Relaxed surfaces of ScHf2Ti6N9 (R-3)

Miller indices refer to the conventional cell with roughly a = 5.3 Å, c = 22.4 Å. A slab's termination, or an adsorbate's site, needn't be the most stable one. Unless it was free, the lattice is the bulk crystal's, which may come from another functional.

A (11-26) slab (10 Hf, 45 N, 5 Sc and 30 Ti atoms), relaxed in r2SCAN:
90
Lattice="9.2228 0 0 3.0743 9.1592 0 0 0 23.7752" pbc="T T F"
N 1.518 1.376 7.482
N 4.627 1.38 7.482
N 7.687 1.397 7.475
Sc 3.074 2.992 7.509
N 7.684 4.545 7.517
N 4.624 4.555 7.536
N 10.75 4.554 7.537
N 4.61 7.523 7.55
N 7.687 7.527 7.539
N 10.761 7.519 7.533
Hf 6.139 2.989 7.575
Hf 9.232 2.995 7.578
Ti 3.063 6.049 7.747
Ti 6.153 6.073 7.746
Ti 3.067 8.967 7.683
Ti 6.157 8.981 7.666
Ti 9.224 8.965 7.684
Ti 9.228 6.078 7.75
Hf 1.549 1.43 9.707
Hf 4.601 1.434 9.71
Sc 7.685 1.425 9.717
N 3.074 3.003 9.711
N 6.147 3.006 9.686
N 9.225 3.005 9.689
N 3.073 6.005 9.746
N 6.147 5.986 9.735
N 9.225 5.993 9.748
Ti 4.625 7.471 9.718
Ti 7.668 7.484 9.716
Ti 10.762 7.479 9.704
N 3.076 8.998 9.692
N 6.147 8.997 9.691
N 9.222 8.999 9.693
Ti 1.568 4.512 9.761
Ti 4.583 4.516 9.758
Ti 7.685 4.518 9.766
Ti 3.061 5.914 11.841
Ti 6.154 5.932 11.82
Ti 9.233 5.917 11.843
N 1.534 1.464 11.905
N 4.615 1.466 11.906
N 7.685 1.461 11.902
Ti 6.162 2.989 11.935
Ti 9.213 2.987 11.932
N 1.538 4.439 11.886
N 4.611 4.452 11.888
N 7.685 4.465 11.889
N 4.608 7.438 11.869
N 7.689 7.44 11.87
N 10.76 7.443 11.873
Hf 3.077 9.033 11.886
Sc 6.149 9.031 11.888
Hf 9.221 9.03 11.889
Ti 3.068 2.972 11.956
N 3.075 2.918 14.04
N 6.15 2.899 14.029
N 9.22 2.911 14.027
Ti 1.538 4.386 14.009
Ti 4.64 4.388 14.017
Ti 7.655 4.392 14.014
Ti 1.554 1.419 14.059
Ti 4.598 1.433 14.058
Ti 7.684 1.425 14.071
N 3.076 5.898 14.089
N 6.149 5.901 14.064
N 9.22 5.899 14.086
Hf 4.622 7.47 14.065
Hf 7.674 7.474 14.068
Sc 10.76 7.479 14.058
N 3.075 9.064 14.082
N 6.15 9.066 14.084
N 9.221 9.065 14.083
Ti 3.07 2.831 16.029
Ti 9.217 2.826 16.025
Ti 6.16 2.854 16.028
Ti 3.073 9.098 16.091
Ti 6.14 9.082 16.109
Ti 9.23 9.096 16.092
N 1.536 1.377 16.237
N 4.613 1.381 16.225
N 7.685 1.385 16.242
N 4.599 4.349 16.239
N 7.695 4.35 16.238
Hf 3.084 5.915 16.2
Hf 9.213 5.909 16.197
N 1.539 4.359 16.258
Sc 6.149 5.912 16.266
N 4.595 7.524 16.293
N 7.705 7.528 16.293
N 10.758 7.507 16.301

A (11-26) slab (8 Hf, 36 N, 4 Sc and 24 Ti atoms), relaxed in RPBE:
72
Lattice="9.3191 0 0 3.1064 9.2512 0 0 0 21.6774" pbc="T T F"
N 1.536 1.387 7.501
N 4.675 1.388 7.501
N 7.767 1.404 7.471
Sc 3.106 3.021 7.527
N 1.541 4.592 7.528
N 4.674 4.594 7.529
N 7.764 4.581 7.511
N 10.872 7.588 7.536
Hf 6.203 3.012 7.582
Hf 9.33 3.016 7.581
N 4.661 7.591 7.556
N 7.766 7.595 7.551
Ti 3.098 9.039 7.709
Ti 6.216 9.048 7.7
Ti 9.326 9.039 7.71
Ti 3.101 6.116 7.764
Ti 6.209 6.131 7.768
Ti 9.327 6.136 7.767
N 3.107 3.033 9.689
N 6.212 3.031 9.674
N 9.32 3.033 9.671
N 6.211 6.036 9.744
N 9.322 6.045 9.747
N 3.105 6.053 9.745
N 3.106 9.079 9.694
N 6.211 9.081 9.705
N 9.321 9.081 9.694
Hf 1.564 1.442 9.77
Hf 4.649 1.443 9.77
Sc 7.766 1.435 9.773
Ti 1.578 4.544 9.832
Ti 4.635 4.545 9.83
Ti 7.763 4.554 9.836
Ti 4.674 7.548 9.769
Ti 7.753 7.554 9.773
Ti 10.872 7.551 9.754
Ti 3.081 5.999 11.845
Ti 6.215 5.989 11.841
Ti 9.343 5.999 11.848
Ti 3.106 2.992 11.924
Ti 6.226 2.99 11.905
Ti 9.305 2.995 11.908
N 1.554 4.49 11.932
N 4.657 4.499 11.931
N 7.768 4.507 11.933
Hf 3.096 9.101 11.907
Sc 6.212 9.109 11.904
Hf 9.33 9.1 11.908
N 1.554 1.465 11.984
N 4.657 1.463 11.983
N 7.767 1.462 11.972
N 4.658 7.511 12.006
N 7.767 7.512 12.003
N 10.872 7.51 11.988
Ti 1.559 4.427 13.914
Ti 4.652 4.407 13.91
Ti 7.769 4.412 13.91
Ti 1.561 1.505 13.968
Ti 4.653 1.504 13.967
Ti 7.762 1.496 13.977
N 6.212 2.949 14.127
N 3.107 2.956 14.142
N 9.317 2.953 14.122
N 9.304 5.95 14.148
N 3.118 5.952 14.149
Hf 4.649 7.527 14.096
Hf 7.776 7.531 14.095
N 6.215 5.962 14.166
Sc 10.872 7.523 14.151
N 6.212 9.139 14.207
N 3.124 9.157 14.177
N 9.303 9.156 14.177

A (11-26) slab with H added as an adsorbate (1 H, 8 Hf, 36 N, 4 Sc and 24 Ti atoms), relaxed in RPBE with the first 36 atoms held:
73
Lattice="9.3191 0 0 3.1064 9.2512 0 0 0 21.6774" pbc="T T F"
N 7.767 1.404 6.221
N 1.536 1.387 6.251
N 4.675 1.388 6.251
Sc 3.106 3.021 6.277
Hf 6.203 3.012 6.332
Hf 9.33 3.016 6.331
N 1.541 4.592 6.278
N 4.674 4.594 6.279
N 7.764 4.581 6.261
N 4.661 7.591 6.306
N 7.766 7.595 6.301
N 10.872 7.588 6.286
Ti 3.101 6.116 6.514
Ti 6.209 6.131 6.518
Ti 9.327 6.136 6.517
Ti 3.098 9.039 6.459
Ti 6.216 9.048 6.45
Ti 9.326 9.039 6.46
N 3.107 3.033 8.439
N 6.212 3.031 8.424
N 9.32 3.033 8.421
N 3.106 9.079 8.444
N 9.321 9.081 8.444
Hf 1.564 1.442 8.52
Hf 4.649 1.443 8.52
Sc 7.766 1.435 8.523
N 6.211 6.036 8.494
N 9.322 6.045 8.497
N 3.105 6.053 8.495
Ti 4.674 7.548 8.519
Ti 7.753 7.554 8.523
Ti 10.872 7.551 8.504
N 6.211 9.081 8.455
Ti 1.578 4.544 8.582
Ti 4.635 4.545 8.58
Ti 7.763 4.554 8.586
Ti 3.08 6.003 10.602
Ti 6.258 6.035 10.61
Ti 9.305 6.03 10.623
N 1.554 1.463 10.731
N 4.662 1.462 10.735
N 7.759 1.461 10.726
Ti 3.102 2.986 10.67
Ti 6.225 3.002 10.651
Ti 9.311 3.018 10.65
N 1.552 4.5 10.678
N 4.659 4.504 10.677
N 7.766 4.512 10.682
N 7.767 7.514 10.725
N 10.871 7.514 10.743
Hf 3.094 9.101 10.66
Sc 6.234 9.081 10.674
Hf 9.298 9.062 10.676
N 4.659 7.514 10.754
Ti 4.654 4.411 12.648
Ti 1.565 1.508 12.71
Ti 4.651 1.52 12.718
Ti 7.76 1.514 12.718
Ti 1.562 4.424 12.653
Ti 7.768 4.434 12.658
Hf 4.652 7.532 12.85
N 3.106 2.963 12.88
N 6.214 2.96 12.862
N 9.318 2.965 12.856
N 3.118 5.96 12.886
N 6.218 5.977 12.878
N 9.305 5.961 12.852
Sc 10.871 7.527 12.915
N 3.122 9.162 12.916
N 6.2 9.157 12.937
N 9.312 9.176 12.901
Hf 7.776 7.56 13.137
H 7.824 7.523 15.049

A (11-26) slab with H added as an adsorbate (1 H, 8 Hf, 36 N, 4 Sc and 24 Ti atoms), relaxed in RPBE with the first 36 atoms held:
73
Lattice="9.3191 0 0 3.1064 9.2512 0 0 0 21.6774" pbc="T T F"
N 7.767 1.404 6.221
N 1.536 1.387 6.251
N 4.675 1.388 6.251
Sc 3.106 3.021 6.277
Hf 6.203 3.012 6.332
Hf 9.33 3.016 6.331
N 1.541 4.592 6.278
N 4.674 4.594 6.279
N 7.764 4.581 6.261
N 4.661 7.591 6.306
N 7.766 7.595 6.301
N 10.872 7.588 6.286
Ti 3.101 6.116 6.514
Ti 6.209 6.131 6.518
Ti 9.327 6.136 6.517
Ti 3.098 9.039 6.459
Ti 6.216 9.048 6.45
Ti 9.326 9.039 6.46
N 3.107 3.033 8.439
N 6.212 3.031 8.424
N 9.32 3.033 8.421
N 3.106 9.079 8.444
N 9.321 9.081 8.444
Hf 1.564 1.442 8.52
Hf 4.649 1.443 8.52
Sc 7.766 1.435 8.523
N 6.211 6.036 8.494
N 9.322 6.045 8.497
N 3.105 6.053 8.495
Ti 4.674 7.548 8.519
Ti 7.753 7.554 8.523
Ti 10.872 7.551 8.504
N 6.211 9.081 8.455
Ti 1.578 4.544 8.582
Ti 4.635 4.545 8.58
Ti 7.763 4.554 8.586
Ti 6.23 2.996 10.641
Ti 9.305 3.005 10.646
Ti 3.1 6.023 10.614
Ti 6.211 6.012 10.616
Ti 9.324 6.021 10.616
N 1.551 1.469 10.722
N 4.658 1.469 10.722
N 7.768 1.455 10.727
Ti 3.101 3.005 10.661
N 1.553 4.503 10.681
N 4.655 4.498 10.667
N 7.769 4.509 10.668
Hf 3.11 9.081 10.678
Sc 6.211 9.088 10.664
Hf 9.316 9.081 10.678
N 4.661 7.513 10.788
N 7.764 7.514 10.787
N 10.872 7.512 10.754
Ti 4.666 4.415 12.637
Ti 7.764 4.425 12.636
Ti 1.583 1.51 12.697
Ti 4.623 1.508 12.698
Ti 7.767 1.521 12.725
Ti 1.549 4.426 12.662
N 6.214 5.892 12.738
N 3.106 0.014 12.826
N 3.1 2.975 12.869
N 6.22 2.952 12.856
N 9.316 2.96 12.858
N 3.144 5.97 12.916
N 9.28 5.968 12.916
Sc 10.871 7.525 12.923
N 3.143 9.152 12.936
N 9.279 9.151 12.935
Hf 4.701 7.537 12.99
Hf 7.72 7.542 12.985
H 6.2 7.525 14.559
